Relaxed surfaces of TaCaBiO5 (P1)

Miller indices refer to the conventional cell with roughly a = 7.5 Å, b = 5.5 Å, c = 11.2 Å, alpha = 90.0°, beta = 109.7°, gamma = 90.0°. A slab's termination, or an adsorbate's site, needn't be the most stable one. Unless it was free, the lattice is the bulk crystal's, which may come from another functional.

A (001) slab (4 Bi, 4 Ca, 20 O and 4 Ta atoms), relaxed in r2SCAN with the first 12 atoms held:
32
Lattice="5.4747 0 0 -0.1127 7.6151 0 0 0 24.224" pbc="T T F"
O 4.687 2.859 9.853
O 4.387 5.666 10.994
O 1.688 5.921 11.022
O 2.202 1.941 11.26
Bi 0.143 7.446 11.318
Ca 0.458 3.93 11.414
Ca 3.006 5.713 12.866
O 4.242 0.229 12.984
O 4.339 3.35 13.102
Bi 2.77 1.796 13.338
O 1.169 7.34 13.318
O 1.425 4.147 13.595
O 3.93 1.983 7.583
Ca 5.144 7.52 7.832
Bi 0.065 3.465 8.008
O 4.258 5.369 8.146
O 1.533 6.306 8.201
O 1.294 1.503 8.456
Ta 2.948 1.93 9.279
O 2.126 3.853 9.348
Ta 2.807 5.73 9.357
O 3.597 0.108 9.516
Ta 5.41 3.709 14.718
O 4.5 5.616 14.763
Ta 5.297 7.495 14.821
O 0.465 1.844 14.938
O 3.916 0.37 15.86
O 3.798 3.424 15.979
O 1.165 7.058 16.089
O 1.14 4.077 16.336
Ca 2.264 1.749 16.412
Bi 2.818 5.337 16.458
